Relaxed structures: Fm-3m ZrN(100) on Immm K2PtS2(001)

5 cells of ZrN(100) on 2 of K2PtS2(001), with [031] along [010]; the film is strained by −0.3% and −2.5% in the plane and +0.7% along its normal. The learned potential PET-MAD placed the film on the substrate, for up to three pairs of terminations. DFT then relaxed up to 6 Å on each side of the interface, with the rest of the substrate held and the rest of the film rigid, and the same atoms of each slab alone.

The interface (20 K, 30 N, 10 Pt, 20 S and 30 Zr atoms), relaxed in r2SCAN+rVV10:
110
Lattice="0 7.0572 0 -7.2203 0 0 0 0 50.4" pbc="T T F"
K -5.413 3.534 7.283
K -1.803 3.534 7.283
Pt -5.419 0.002 8.801
Pt -1.809 0.002 8.801
S -3.614 1.531 8.806
S -0.004 1.531 8.806
S -3.614 5.529 8.809
S -0.004 5.529 8.809
K -5.421 3.529 10.695
K -1.811 3.529 10.695
K -7.219 0 11.69
K -3.609 0 11.69
S -5.415 1.993 13.51
S -1.805 1.993 13.51
Pt -3.61 3.529 13.51
Pt 0 3.529 13.51
S -5.415 5.064 13.51
S -1.805 5.064 13.51
K -3.61 0 15.301
K 0 0 15.301
K -5.415 3.529 16.372
K -1.805 3.529 16.372
Pt -5.415 0 18.164
Pt -1.805 0 18.164
S -3.61 1.536 18.164
S 0 1.536 18.164
S -3.61 5.522 18.164
S 0 5.522 18.164
K -5.415 3.529 19.955
K -1.805 3.529 19.955
K -3.61 0 21.026
K 0 0 21.026
S -5.415 1.993 22.817
S -1.805 1.993 22.817
Pt -3.61 3.529 22.817
Pt 0 3.529 22.817
S -5.415 5.064 22.817
S -1.805 5.064 22.817
K -3.614 0.013 24.623
K -7.213 7.052 24.625
K -5.375 3.559 25.545
K -1.783 3.57 25.546
S -7.173 5.433 27.214
S -3.576 5.452 27.191
Pt -5.367 6.802 27.938
Pt -1.76 6.763 28.016
S -3.553 1.099 28.676
S -7.163 0.969 28.804
K -5.455 3.407 28.759
K -1.854 3.551 28.772
Zr -6.456 0.36 31.43
N -2.807 3.881 31.442
Zr -3.546 1.729 31.505
N -5.698 2.492 31.5
N -7.136 5.283 31.478
N -1.389 1.065 31.595
Zr -2.081 6.016 31.568
N -4.27 6.697 31.576
Zr -0.636 3.165 31.682
Zr -4.969 4.622 31.664
N -6.43 0.356 33.768
N -3.527 1.773 33.787
Zr -5.692 2.445 33.833
N -0.636 3.185 33.826
Zr -2.817 3.874 33.821
N -4.984 4.591 33.81
Zr -7.148 5.322 33.84
N -2.106 5.992 33.779
Zr -1.376 1.05 33.853
Zr -4.264 6.731 33.852
Zr -6.426 0.357 36.132
N -1.372 1.063 36.132
Zr -3.538 1.769 36.132
N -5.704 2.474 36.132
Zr -0.65 3.18 36.132
N -2.816 3.886 36.132
Zr -4.982 4.591 36.132
N -7.148 5.297 36.132
Zr -2.094 6.003 36.132
N -4.26 6.709 36.132
N -6.426 0.357 38.437
Zr -1.372 1.063 38.437
N -3.538 1.769 38.437
Zr -5.704 2.474 38.437
N -0.65 3.18 38.437
Zr -2.816 3.886 38.437
N -4.982 4.591 38.437
Zr -7.148 5.297 38.437
N -2.094 6.003 38.437
Zr -4.26 6.709 38.437
Zr -6.427 0.356 40.724
Zr -3.539 1.767 40.724
Zr -0.651 3.179 40.724
Zr -4.983 4.59 40.724
Zr -2.095 6.002 40.724
N -1.371 1.062 40.756
N -5.703 2.474 40.756
N -2.815 3.885 40.756
N -7.147 5.297 40.756
N -4.259 6.708 40.756
Zr -1.371 1.064 42.921
Zr -5.704 2.475 42.921
Zr -2.815 3.887 42.921
Zr -7.148 5.298 42.921
Zr -4.26 6.71 42.921
N -6.424 0.359 43.136
N -3.536 1.77 43.136
N -0.648 3.182 43.136
N -4.98 4.593 43.136
N -2.092 6.005 43.136

The strained slab of Fm-3m ZrN(100) alone (30 N and 30 Zr atoms), relaxed in r2SCAN+rVV10:
60
Lattice="0 7.0572 0 -7.2203 0 0 0 0 25.6" pbc="T T F"
N -1.362 1.051 6.996
N -5.694 2.463 6.996
N -2.806 3.874 6.996
N -7.138 5.286 6.996
N -4.25 6.697 6.996
Zr -6.416 0.346 7.147
Zr -3.528 1.757 7.147
Zr -0.64 3.168 7.147
Zr -4.972 4.58 7.147
Zr -2.084 5.991 7.147
N -6.416 0.346 9.316
N -3.528 1.757 9.316
N -0.64 3.168 9.316
N -4.972 4.58 9.316
N -2.084 5.991 9.316
Zr -1.362 1.051 9.372
Zr -5.694 2.463 9.372
Zr -2.806 3.874 9.372
Zr -7.138 5.286 9.372
Zr -4.25 6.697 9.372
Zr -6.416 0.345 11.647
N -1.362 1.051 11.647
Zr -3.528 1.757 11.647
N -5.694 2.463 11.647
Zr -0.64 3.168 11.647
N -2.806 3.874 11.647
Zr -4.972 4.58 11.647
N -7.138 5.286 11.647
Zr -2.084 5.991 11.647
N -4.25 6.697 11.647
N -6.416 0.345 13.953
Zr -1.362 1.051 13.953
N -3.528 1.757 13.953
Zr -5.694 2.463 13.953
N -0.64 3.168 13.953
Zr -2.806 3.874 13.953
N -4.972 4.58 13.953
Zr -7.138 5.286 13.953
N -2.084 5.991 13.953
Zr -4.25 6.697 13.953
Zr -6.417 0.344 16.24
Zr -3.529 1.756 16.24
Zr -0.641 3.167 16.24
Zr -4.973 4.579 16.24
Zr -2.085 5.99 16.24
N -1.361 1.051 16.272
N -5.694 2.462 16.272
N -2.805 3.874 16.272
N -7.138 5.285 16.272
N -4.25 6.696 16.272
Zr -1.362 1.052 18.436
Zr -5.694 2.464 18.436
Zr -2.806 3.875 18.436
Zr -7.138 5.287 18.436
Zr -4.25 6.698 18.436
N -6.414 0.347 18.652
N -3.526 1.759 18.652
N -0.638 3.17 18.652
N -4.971 4.582 18.652
N -2.082 5.993 18.652
